Relaxed structures from a DFT study of interstitial H near the interface of SiO2 on Si(111)

They can include metastable forms and reference structures, such as a clean host or a free molecule. Learned potentials proposed many of the starting structures, and made any amorphous part.

A periodic cell (H7O85Si182, charge -1), relaxed in r2SCAN:
274
Lattice="11.5491 0 0 0 13.3358 0 -0.2515 0.7446 30.4363" pbc="T T T"
Si 9.506 3.648 0.51
Si 7.606 0.228 0.649
Si 11.39 0.252 0.617
Si 2.047 3.534 0.736
Si 1.853 10.29 0.724
Si 9.569 10.257 0.682
Si 5.609 10.359 0.7
Si 3.763 0.42 0.772
Si 5.686 3.591 0.838
Si 0.036 6.905 0.754
Si 3.766 6.963 0.764
Si 7.612 6.866 0.863
Si 11.509 2.544 1.015
Si 7.661 2.485 1.413
Si 7.577 9.175 1.367
Si 1.822 12.542 1.406
Si 1.919 5.762 1.527
Si 9.603 5.81 1.478
Si 11.489 9.148 1.488
Si 3.759 9.181 1.529
Si 9.521 12.471 1.481
Si 5.662 12.554 1.494
Si 5.66 5.816 1.589
Si 3.839 2.511 1.782
Si 11.473 2.495 3.689
Si 7.661 2.471 3.8
Si 9.599 5.795 3.837
Si 7.616 9.167 3.768
Si 11.475 9.152 3.842
Si 1.837 12.529 3.792
Si 9.542 12.502 3.836
Si 1.863 5.779 3.88
Si 5.686 5.824 3.921
Si 3.771 9.166 3.875
Si 5.686 12.511 3.855
Si 3.781 2.483 4.066
Si 9.595 1.396 4.609
Si 7.647 4.701 4.599
Si 11.488 4.65 4.639
Si 1.846 8.023 4.622
Si 9.536 8.037 4.592
Si 5.708 8.065 4.636
Si 3.747 11.404 4.625
Si 7.618 11.378 4.604
Si 11.475 11.388 4.598
Si 1.782 1.393 4.653
Si 5.746 1.376 4.682
Si 3.777 4.722 4.733
Si 1.839 1.359 7.008
Si 5.732 1.363 7.026
Si 9.549 1.37 6.967
Si 7.646 4.71 6.962
Si 11.487 4.712 6.985
Si 1.853 8.039 6.975
Si 9.549 8.045 6.967
Si 5.713 8.059 6.993
Si 3.769 11.391 6.991
Si 7.628 11.371 6.969
Si 11.474 11.384 6.962
Si 3.782 4.716 7.059
Si 7.646 0.246 7.788
Si 3.779 0.272 7.799
Si 11.457 0.256 7.789
Si 1.844 3.589 7.788
Si 5.729 3.599 7.771
Si 9.56 3.595 7.753
Si 3.781 6.948 7.783
Si 7.628 6.932 7.773
Si 11.478 6.935 7.766
Si 1.838 10.262 7.755
Si 5.7 10.28 7.774
Si 9.555 10.267 7.763
Si 11.456 0.249 10.148
Si 1.855 3.595 10.135
Si 5.738 3.599 10.115
Si 9.559 3.602 10.103
Si -0.056 6.942 10.125
Si 3.786 6.937 10.129
Si 7.63 6.936 10.141
Si 1.835 10.251 10.111
Si 5.708 10.276 10.134
Si 9.56 10.271 10.133
Si 7.635 13.578 10.136
Si 3.786 0.266 10.164
Si -0.084 2.485 10.897
Si 3.804 2.517 10.899
Si 7.653 2.467 10.896
Si 1.866 5.818 10.92
Si 5.697 5.811 10.92
Si 9.569 5.828 10.89
Si 3.77 9.162 10.888
Si 7.637 9.168 10.923
Si 1.842 12.466 10.896
Si -0.083 9.147 10.953
Si 5.712 12.485 10.954
Si 9.532 12.479 10.973
Si -0.075 2.486 13.241
Si 3.822 2.543 13.247
Si 7.67 2.463 13.244
Si 9.589 5.831 13.238
Si 3.768 9.157 13.229
Si 1.836 12.447 13.242
Si 1.883 5.816 13.283
Si 5.693 5.799 13.281
Si -0.091 9.137 13.33
Si 7.645 9.171 13.287
Si 5.714 12.485 13.318
Si 9.509 12.486 13.348
Si 1.892 1.372 13.861
Si 7.669 4.697 13.944
Si 5.722 1.404 14.034
Si -0.049 4.703 14.037
Si 5.7 8.048 13.962
Si 3.77 11.36 14.04
Si 9.578 1.387 14.13
Si 1.871 8.036 14.063
Si 9.518 8.013 14.134
Si -0.115 11.373 14.084
Si 3.774 4.729 14.198
Si 7.597 11.354 14.211
Si 1.932 1.347 16.146
Si 7.697 4.663 16.257
Si 5.697 8.047 16.28
Si 5.72 1.415 16.377
Si -0.015 4.714 16.387
Si 1.887 8.039 16.419
Si 3.743 11.346 16.386
Si 11.377 11.363 16.442
Si 9.608 1.41 16.524
Si 9.483 7.944 16.527
Si 7.558 11.332 16.639
Si 3.775 4.734 16.65
Si 3.805 13.586 17.048
Si 1.77 10.277 17.11
Si 0.069 13.622 17.085
Si 1.815 3.452 17.175
Si 5.807 3.644 17.173
Si 9.616 3.683 17.248
Si 7.456 6.795 17.166
Si -0.035 6.931 17.185
Si 7.611 13.649 17.19
Si 3.856 7.054 17.324
Si 5.559 10.16 17.294
Si 9.501 10.152 17.327
H 3.765 13.617 18.528
O 6.93 6.478 18.725
O 1.647 10.312 18.743
O 0.539 13.787 18.67
O 7.423 0.547 18.818
O 1.518 2.996 18.755
O 6.16 3.878 18.781
O 9.722 3.919 18.89
O 4.135 7.45 18.93
O 5.238 9.861 18.91
O 9.577 9.897 18.974
Si 0.158 6.834 19.516
Si 1.198 1.629 19.569
Si 6.569 5.184 19.662
H 1.192 5.847 19.905
Si 4.53 8.737 19.873
O 10.238 6.295 20.05
O 8.011 11.658 20.029
O 0.594 8.293 20.137
Si 9.521 4.836 20.222
Si 1.607 9.57 20.168
Si 8.04 13.262 20.159
O 2.547 1.085 20.273
Si 8.914 10.363 20.374
O 9.542 13.799 20.366
O 7.928 4.914 20.497
O 3.133 9.196 20.546
O 5.301 5.403 20.658
O 0.138 1.904 20.751
O 7.979 9.246 21.067
O 5.52 8.509 21.156
O 1.112 10.664 21.238
O 10.046 10.727 21.446
O 7.199 13.702 21.43
Si 10.637 0.901 21.465
O 4.789 1.377 21.531
O 10.168 4.169 21.522
Si 3.191 1.448 21.701
Si -0.125 11.291 22.045
O -0.162 12.904 21.974
O 2.728 2.938 22.149
Si 6.697 9.195 22.06
Si 5.168 5.541 22.266
Si 6.05 0.877 22.397
O 1.337 6.768 22.632
O 6.309 10.685 22.574
O 10.011 1.799 22.667
O 6.6 6.156 22.671
O 3.902 6.45 22.743
O 2.692 13.744 22.845
Si 10.442 3.363 22.881
O 5.114 4.123 23.038
H 0.562 7.176 23.024
O 6.659 2.058 23.297
O 0.434 3.427 23.267
O 5.589 13.033 23.372
Si 2 3.364 23.541
O 7.054 8.459 23.478
Si 2.536 6.318 23.63
O 0.001 10.81 23.567
Si 6.051 11.587 23.892
Si 6.987 6.934 24.019
Si 6.008 3.29 24.092
O 9.694 4.068 24.109
O 2.479 4.779 24.092
Si 2.284 0.667 24.401
O 8.406 6.381 24.598
O 0.764 13.542 24.616
O 2.346 2.256 24.665
O 7.212 4.11 24.752
O 4.832 11.036 24.79
O 2.314 10.838 24.938
O 7.355 11.733 24.852
H 9.877 13.038 24.86
Si 8.628 4.815 25.036
O 2.378 7.125 25.031
Si 0.729 10.556 24.978
O 5.776 6.632 25.075
O 5.046 2.798 25.289
O 0.586 8.996 25.316
O 3.304 13.213 25.371
Si 3.555 11.626 25.587
Si 11.13 13.042 25.611
Si 1.48 7.916 26.12
O 0.039 11.537 26.06
Si 7.557 11.962 26.449
O 9.05 4.721 26.585
Si 5.725 6.217 26.653
O 7.529 13.526 26.835
O 11.006 0.663 26.879
Si 5.044 3.185 26.864
O 8.961 11.287 26.893
O 5.762 4.639 26.985
O 0.355 7.111 26.985
O 7.059 6.925 27.185
O 2.496 8.574 27.197
O 6.375 11.239 27.25
O 3.772 11.397 27.174
O 4.372 6.758 27.319
O 3.567 3.257 27.472
O 5.809 2.026 27.677
O 8.326 2.489 27.706
O 10.793 3.117 27.718
O 10.64 9.358 27.807
Si 7.244 1.344 27.935
Si 9.314 3.741 27.853
Si 3.779 8.063 28.047
O 4.926 9.195 28.025
Si 5.038 10.804 28.005
Si -0.115 1.665 28.064
O 1.476 1.872 28.074
O 9.484 7.036 28.132
Si 10.922 7.773 28.105
Si 9.307 10.247 28.084
O 8.064 9.204 28.175
Si 7.974 7.595 28.3
Si 2.697 2.707 28.712
O 9.07 4.466 29.282
O 7.315 0.769 29.438
O 10.94 0.897 29.405
O 9.428 11.066 29.465
O 5.088 11.338 29.516
O 3.526 1.627 29.613
O 2.234 4.003 29.579
O 0.043 7.611 29.555
O 3.38 7.704 29.554
O 7.264 7.252 29.69
H 1.622 10.965 29.667
H 5.273 4.344 29.791
H -0.151 3.331 29.911

A periodic cell (H7O85Si182, charge +1), relaxed in r2SCAN:
274
Lattice="11.5491 0 0 0 13.3358 0 -0.2515 0.7446 30.4363" pbc="T T T"
Si 9.488 3.65 0.524
Si 7.598 0.185 0.606
Si 9.566 10.178 0.648
Si 11.432 13.243 0.585
Si 3.801 0.375 0.739
Si 2.015 3.461 0.712
Si 0.029 6.877 0.71
Si 3.763 6.906 0.718
Si 1.87 10.195 0.688
Si 5.602 10.318 0.667
Si 5.679 3.573 0.785
Si 7.596 6.824 0.825
Si 7.566 9.129 1.333
Si 7.646 2.436 1.382
Si 1.919 12.435 1.405
H 11.353 1.236 1.47
Si 11.462 2.813 1.538
Si 1.896 5.718 1.494
Si 9.602 5.815 1.485
Si 3.771 9.116 1.518
Si 11.491 9.105 1.48
Si 9.465 12.372 1.469
Si 5.676 12.503 1.496
Si 5.653 5.781 1.57
Si 3.838 2.47 1.742
Si 7.615 9.161 3.74
Si 7.645 2.478 3.776
Si 9.58 5.812 3.844
Si 11.479 9.132 3.832
Si 1.839 12.496 3.793
Si 9.559 12.481 3.826
Si 11.476 2.567 3.898
Si 1.88 5.783 3.86
Si 5.685 5.821 3.902
Si 3.778 9.154 3.862
Si 5.693 12.504 3.851
Si 3.799 2.493 4.033
Si 1.832 1.37 4.645
Si 9.555 1.381 4.599
Si 7.638 4.7 4.6
Si 1.855 8.024 4.617
Si 5.714 8.06 4.629
Si 9.529 8.05 4.595
Si 3.761 11.389 4.624
Si 7.62 11.367 4.596
Si 11.479 11.363 4.602
Si 5.747 1.369 4.67
Si 3.783 4.722 4.73
Si 11.489 4.758 4.703
Si 1.836 1.361 7.01
Si 5.732 1.368 7.016
Si 9.558 1.372 6.969
Si 7.642 4.709 6.963
Si 11.488 4.725 7.039
Si 1.858 8.032 6.972
Si 9.545 8.046 6.97
Si 5.716 8.054 6.986
Si 3.771 11.384 6.989
Si 7.633 11.366 6.962
Si 11.477 11.374 6.965
Si 3.785 4.715 7.057
Si 7.646 0.244 7.772
Si 11.459 0.248 7.786
Si 3.783 0.268 7.787
Si 1.853 3.59 7.796
Si 5.729 3.598 7.772
Si 9.552 3.596 7.761
Si 3.785 6.946 7.782
Si 7.628 6.93 7.775
Si 11.478 6.953 7.782
Si 1.842 10.255 7.754
Si 5.704 10.275 7.769
Si 9.554 10.265 7.767
Si 11.457 0.248 10.148
Si 1.858 3.593 10.144
Si 5.737 3.598 10.118
Si 9.556 3.6 10.111
Si -0.056 6.945 10.137
Si 3.788 6.935 10.13
Si 7.63 6.935 10.143
Si 1.837 10.248 10.111
Si 5.709 10.273 10.129
Si 9.56 10.27 10.137
Si 7.639 13.58 10.127
Si 3.784 0.268 10.156
Si -0.084 2.483 10.897
Si 3.806 2.515 10.901
Si 7.651 2.466 10.897
Si 1.868 5.818 10.922
Si 5.698 5.809 10.921
Si 9.569 5.829 10.892
Si 3.772 9.16 10.886
Si 7.636 9.166 10.922
Si 1.843 12.463 10.891
Si 5.713 12.485 10.939
Si -0.083 9.15 10.957
Si 9.532 12.479 10.97
Si -0.077 2.485 13.241
Si 3.822 2.542 13.248
Si 7.668 2.461 13.245
Si 9.589 5.831 13.239
Si 3.768 9.157 13.228
Si 1.836 12.446 13.238
Si 1.884 5.817 13.285
Si 5.694 5.798 13.282
Si -0.093 9.137 13.334
Si 7.644 9.17 13.287
Si 5.713 12.486 13.309
Si 9.508 12.487 13.346
Si 1.89 1.371 13.856
Si 7.67 4.696 13.942
Si 5.721 1.402 14.03
Si -0.049 4.703 14.034
Si 5.7 8.047 13.959
Si 3.771 11.361 14.036
Si 9.576 1.387 14.129
Si 1.871 8.037 14.062
Si 9.516 8.013 14.135
Si -0.114 11.374 14.081
Si 3.774 4.728 14.196
Si 7.594 11.355 14.204
Si 1.93 1.347 16.14
Si 7.7 4.66 16.255
Si 5.695 8.045 16.276
Si 5.716 1.413 16.373
Si -0.015 4.716 16.384
Si 1.885 8.041 16.418
Si 3.742 11.347 16.385
Si 11.378 11.365 16.438
Si 9.606 1.41 16.523
Si 9.481 7.946 16.529
Si 3.777 4.733 16.645
Si 7.553 11.334 16.632
Si 3.8 13.587 17.045
Si 1.769 10.279 17.111
Si 0.067 13.623 17.08
Si 1.816 3.453 17.166
Si 5.808 3.641 17.163
Si 9.62 3.681 17.249
Si 7.453 6.793 17.161
Si -0.036 6.932 17.179
Si 7.608 13.65 17.186
Si 3.854 7.051 17.318
Si 5.558 10.158 17.29
Si 9.498 10.158 17.318
H 3.755 13.623 18.525
O 0.535 0.456 18.663
O 1.524 2.997 18.744
O 6.924 6.472 18.716
O 1.65 10.319 18.744
O 7.417 0.551 18.81
O 6.163 3.87 18.769
O 9.736 3.914 18.889
O 4.132 7.442 18.922
O 5.238 9.853 18.903
O 9.573 9.921 18.964
Si 0.163 6.835 19.51
Si 1.189 1.637 19.563
Si 6.572 5.174 19.652
H 1.201 5.849 19.89
Si 4.531 8.728 19.866
O 10.244 6.294 20.044
O 7.988 11.665 20.035
O 0.594 8.297 20.126
Si 9.527 4.836 20.219
Si 1.61 9.571 20.168
Si 8.026 13.27 20.158
O 2.527 1.089 20.283
Si 8.908 10.379 20.366
O 9.533 13.795 20.364
O 7.933 4.908 20.482
O 3.136 9.193 20.541
O 0.118 1.924 20.733
O 5.307 5.383 20.654
O 5.529 8.487 21.142
O 7.986 9.249 21.055
O 1.113 10.658 21.247
O 10.042 10.752 21.434
O 7.186 13.729 21.424
Si 10.632 0.909 21.45
O 4.763 1.379 21.548
O 10.163 4.184 21.535
Si 3.165 1.459 21.71
Si 6.704 9.177 22.042
Si -0.127 11.309 22.03
O -0.148 12.922 21.963
O 2.723 2.959 22.149
Si 5.182 5.528 22.26
Si 6.029 0.871 22.397
O 1.368 6.799 22.587
O 6.291 10.653 22.576
O 10.008 1.799 22.661
O 6.628 6.118 22.661
O 3.927 6.454 22.734
Si 10.442 3.359 22.879
O 2.643 13.773 22.866
H 0.57 7.18 22.959
O 5.112 4.119 23.054
O 6.626 2.028 23.338
O 0.431 3.426 23.278
O 5.566 13.007 23.351
Si 2 3.391 23.54
O 7.084 8.435 23.455
Si 2.55 6.344 23.6
O -0.021 10.857 23.567
Si 6.03 11.569 23.877
Si 7.007 6.915 23.997
Si 5.996 3.282 24.109
O 9.697 4.04 24.129
O 2.465 4.813 24.086
Si 2.27 0.71 24.425
O 8.407 6.354 24.623
O 2.361 2.3 24.68
O 0.744 13.623 24.707
O 7.212 4.078 24.784
O 4.817 11.037 24.8
O 7.336 11.721 24.842
O 2.29 10.87 24.938
H 9.851 13.081 24.885
Si 8.629 4.787 25.043
O 5.776 6.628 25.039
O 2.386 7.167 24.998
Si 0.707 10.581 24.967
O 5.035 2.832 25.33
O 0.564 9.02 25.303
O 3.299 13.239 25.376
Si 3.539 11.65 25.576
Si 11.101 13.055 25.64
Si 1.474 7.938 26.081
O 0.015 11.549 26.067
Si 7.54 11.963 26.429
O 9.06 4.672 26.604
Si 5.72 6.263 26.618
O 7.528 13.537 26.804
Si 5.087 3.241 26.889
O 0.357 7.112 26.947
O 8.941 11.285 26.888
O 5.787 4.698 27.012
O 10.921 13.946 26.977
O 7.031 7.019 27.146
O 2.469 8.597 27.184
O 3.753 11.417 27.17
O 4.354 6.788 27.272
O 6.368 11.254 27.262
O 3.624 3.302 27.555
O 5.912 2.12 27.703
O 8.483 2.411 27.805
O 10.926 3.171 27.764
O 10.636 9.355 27.787
Si 7.3 1.342 27.922
O 1.55 1.752 27.917
Si 9.405 3.722 27.86
Si -0.049 1.682 28.01
Si 3.756 8.077 28.014
O 4.9 9.213 28.044
Si 5.017 10.821 27.989
O 9.472 7.034 28.074
Si 10.913 7.765 28.054
Si 9.313 10.254 28.071
Si 7.972 7.608 28.277
O 8.072 9.221 28.256
Si 2.691 2.618 28.662
O 9.222 4.443 29.31
O 9.483 11.091 29.448
O 7.312 14.043 29.411
O 11.06 1.18 29.504
O 0.017 7.583 29.519
O 3.36 7.67 29.519
O 5.06 11.358 29.507
O 3.525 1.564 29.582
O 1.982 3.791 29.561
H 1.631 10.915 29.631
H 5.26 4.337 29.741
O 7.287 7.181 29.664

A periodic cell (H7O85Si182, charge +1), relaxed in r2SCAN:
274
Lattice="11.5491 0 0 0 13.3358 0 -0.2515 0.7446 30.4363" pbc="T T T"
Si 9.427 3.648 0.537
Si 7.593 0.19 0.618
Si 2.292 3.648 0.634
Si 9.569 10.238 0.645
Si 11.402 0.209 0.656
Si 3.775 0.369 0.735
Si 0.016 6.898 0.695
Si 3.79 6.983 0.712
Si 1.839 10.269 0.684
Si 5.606 10.34 0.66
Si 5.667 3.609 0.8
Si 7.611 6.852 0.821
H 0.802 3.169 0.994
Si 7.573 9.16 1.331
Si 7.597 2.438 1.4
Si 1.84 12.514 1.408
Si 1.924 5.819 1.493
Si 9.601 5.811 1.476
Si 11.48 9.132 1.468
Si 3.753 9.186 1.508
Si 9.501 12.439 1.474
Si 5.664 12.518 1.492
Si 11.125 2.349 1.552
Si 5.658 5.823 1.575
Si 3.869 2.446 1.768
Si 7.602 9.153 3.737
Si 7.617 2.466 3.794
Si 9.566 5.801 3.832
Si 11.464 9.132 3.823
Si 1.832 12.485 3.791
Si 5.674 12.492 3.849
Si 9.529 12.465 3.83
Si 11.429 2.477 3.889
Si 1.868 5.768 3.858
Si 5.676 5.821 3.906
Si 3.763 9.148 3.854
Si 3.77 2.49 4.056
Si 9.505 1.342 4.641
Si 7.626 4.693 4.601
Si 11.468 4.702 4.646
Si 1.837 8.016 4.608
Si 9.519 8.04 4.587
Si 5.7 8.057 4.627
Si 3.746 11.377 4.627
Si 7.6 11.353 4.601
Si 11.463 11.362 4.6
Si 1.809 1.341 4.658
Si 5.719 1.354 4.682
Si 3.774 4.722 4.732
Si 1.82 1.351 7.02
Si 5.713 1.355 7.026
Si 9.53 1.357 6.998
Si 7.629 4.702 6.963
Si 11.476 4.699 6.998
Si 1.845 8.022 6.965
Si 5.702 8.048 6.985
Si 9.534 8.035 6.963
Si 3.757 11.373 6.99
Si 7.616 11.353 6.966
Si 11.463 11.364 6.963
Si 3.771 4.708 7.059
Si 7.621 0.227 7.787
Si 11.443 0.235 7.793
Si 3.765 0.255 7.794
Si 1.837 3.582 7.792
Si 5.716 3.589 7.772
Si 9.541 3.588 7.758
Si 3.772 6.939 7.78
Si 7.615 6.924 7.772
Si 11.465 6.929 7.759
Si 1.827 10.244 7.752
Si 5.688 10.266 7.774
Si 9.542 10.254 7.765
Si 1.845 3.586 10.14
Si 5.726 3.59 10.117
Si 9.547 3.594 10.108
Si -0.066 6.929 10.121
Si 3.777 6.928 10.128
Si 7.619 6.928 10.14
Si 1.826 10.237 10.108
Si 5.697 10.264 10.133
Si 9.55 10.259 10.135
Si 7.622 13.568 10.137
Si 3.771 0.258 10.161
Si 11.445 13.573 10.152
Si 3.794 2.508 10.898
Si 7.641 2.458 10.895
Si 11.454 2.475 10.895
Si 1.857 5.811 10.918
Si 5.688 5.802 10.919
Si 9.558 5.821 10.888
Si 11.456 9.136 10.949
Si 3.76 9.151 10.887
Si 7.626 9.158 10.922
Si 1.831 12.452 10.893
Si 5.698 12.475 10.948
Si 9.52 12.468 10.972
Si -0.084 2.479 13.239
Si 3.813 2.536 13.246
Si 7.661 2.455 13.243
Si 9.581 5.825 13.235
Si 3.76 9.15 13.228
Si 1.828 12.438 13.24
Si 1.875 5.811 13.282
Si 5.686 5.792 13.28
Si -0.1 9.128 13.328
Si 7.636 9.164 13.287
Si 5.703 12.478 13.315
Si 9.5 12.479 13.348
Si 1.883 1.364 13.854
Si 7.663 4.69 13.94
Si 5.713 1.397 14.029
Si -0.057 4.698 14.031
Si 5.692 8.04 13.957
Si 3.762 11.353 14.039
Si 9.57 1.381 14.126
Si 1.864 8.031 14.062
Si 9.509 8.006 14.13
Si 11.427 11.366 14.079
Si 3.767 4.723 14.193
Si 7.587 11.348 14.207
Si 1.927 1.343 16.138
Si 7.696 4.656 16.253
Si 5.691 8.042 16.274
Si 5.713 1.41 16.371
Si -0.02 4.713 16.38
Si 1.881 8.037 16.418
Si 3.738 11.342 16.386
Si 11.376 11.361 16.437
Si 9.604 1.407 16.52
Si 9.478 7.941 16.523
Si 3.773 4.731 16.642
Si 7.552 11.33 16.635
Si 3.797 13.583 17.042
Si 1.766 10.275 17.113
Si 0.065 13.62 17.08
Si 1.812 3.452 17.16
Si 5.803 3.639 17.161
Si 9.618 3.678 17.248
Si 7.452 6.79 17.157
Si -0.041 6.929 17.176
Si 7.606 13.648 17.183
Si 3.851 7.049 17.318
Si 5.556 10.155 17.29
Si 9.499 10.151 17.316
H 3.752 13.618 18.522
O 0.534 0.457 18.663
O 1.517 3.001 18.738
O 6.927 6.472 18.713
O 1.645 10.316 18.745
O 7.421 0.555 18.807
O 6.157 3.871 18.767
O 9.736 3.911 18.888
O 4.133 7.441 18.922
O 5.238 9.851 18.902
O 9.583 9.901 18.96
Si 0.161 6.832 19.508
Si 1.191 1.64 19.559
Si 6.572 5.175 19.649
H 1.2 5.844 19.882
Si 4.531 8.726 19.866
O 10.243 6.291 20.044
O 8.012 11.663 20.006
O 0.594 8.291 20.127
Si 8.037 13.267 20.148
Si 9.526 4.832 20.218
Si 1.609 9.566 20.169
O 2.537 1.101 20.271
Si 8.918 10.373 20.357
O 9.534 13.81 20.365
O 7.932 4.904 20.478
O 3.136 9.189 20.54
O 0.127 1.926 20.735
O 5.309 5.39 20.652
O 7.984 9.254 21.048
O 5.53 8.491 21.143
O 1.115 10.652 21.25
O 10.047 10.746 21.43
O 7.188 13.695 21.418
Si 10.638 0.913 21.453
O 4.779 1.385 21.528
O 10.159 4.183 21.537
Si 3.182 1.469 21.695
Si 6.706 9.185 22.039
Si -0.125 11.308 22.029
O -0.146 12.921 21.953
O 2.742 2.967 22.142
Si 5.191 5.536 22.258
Si 6.04 0.87 22.383
O 1.373 6.778 22.574
O 6.295 10.663 22.569
O 10.023 1.803 22.669
O 6.637 6.128 22.656
O 3.935 6.459 22.735
O 2.667 13.778 22.849
Si 10.456 3.365 22.881
H 0.568 7.151 22.939
O 5.127 4.125 23.049
O 6.656 2.038 23.3
O 0.45 3.438 23.262
O 5.569 13.022 23.352
Si 2.016 3.396 23.533
O 7.091 8.444 23.453
Si 2.555 6.343 23.595
O -0.023 10.862 23.568
Si 6.034 11.58 23.871
Si 7.018 6.923 23.993
Si 6.025 3.281 24.086
O 9.726 4.053 24.137
O 2.483 4.814 24.09
Si 2.282 0.712 24.405
O 8.416 6.36 24.622
O 2.373 2.3 24.669
O 0.754 13.621 24.662
O 7.236 4.079 24.766
O 4.821 11.043 24.79
O 7.341 11.732 24.833
O 2.294 10.872 24.931
H 9.86 13.087 24.862
Si 8.646 4.794 25.044
O 5.785 6.635 25.033
O 2.376 7.176 24.986
Si 0.708 10.597 24.969
O 5.073 2.807 25.305
O 0.56 9.038 25.315
O 3.3 13.241 25.368
Si 3.542 11.652 25.568
Si 11.111 13.081 25.613
Si 1.471 7.947 26.075
O 0.026 11.58 26.063
Si 7.548 11.965 26.421
O 9.063 4.675 26.609
Si 5.726 6.26 26.61
O 7.538 13.534 26.809
O 10.939 0.679 26.916
Si 5.112 3.228 26.86
O 0.352 7.119 26.94
O 8.948 11.283 26.875
O 5.796 4.692 26.988
O 7.035 7.014 27.146
O 2.473 8.593 27.179
O 6.375 11.255 27.249
O 3.759 11.42 27.161
O 4.36 6.781 27.269
O 3.639 3.281 27.502
O 5.923 2.117 27.698
O 8.49 2.408 27.792
O 10.921 3.196 27.824
O 10.637 9.364 27.794
Si 7.31 1.339 27.926
O 1.539 1.801 27.95
Si 9.394 3.728 27.874
Si -0.063 1.69 28.026
Si 10.912 7.772 28.048
Si 3.767 8.08 28.001
O 4.91 9.214 28.022
Si 5.024 10.824 27.977
O 9.471 7.039 28.079
Si 9.312 10.264 28.07
O 8.072 9.227 28.247
Si 7.971 7.615 28.275
Si 2.722 2.638 28.639
O 9.166 4.442 29.323
O 7.315 0.719 29.42
O 9.467 11.107 29.441
O 11.041 1.089 29.464
O 2.098 3.891 29.519
O 0.023 7.582 29.509
O 3.38 7.685 29.514
O 5.067 11.357 29.496
O 3.533 1.595 29.586
H 1.607 10.968 29.629
O 7.278 7.199 29.663
H 5.238 4.346 29.756
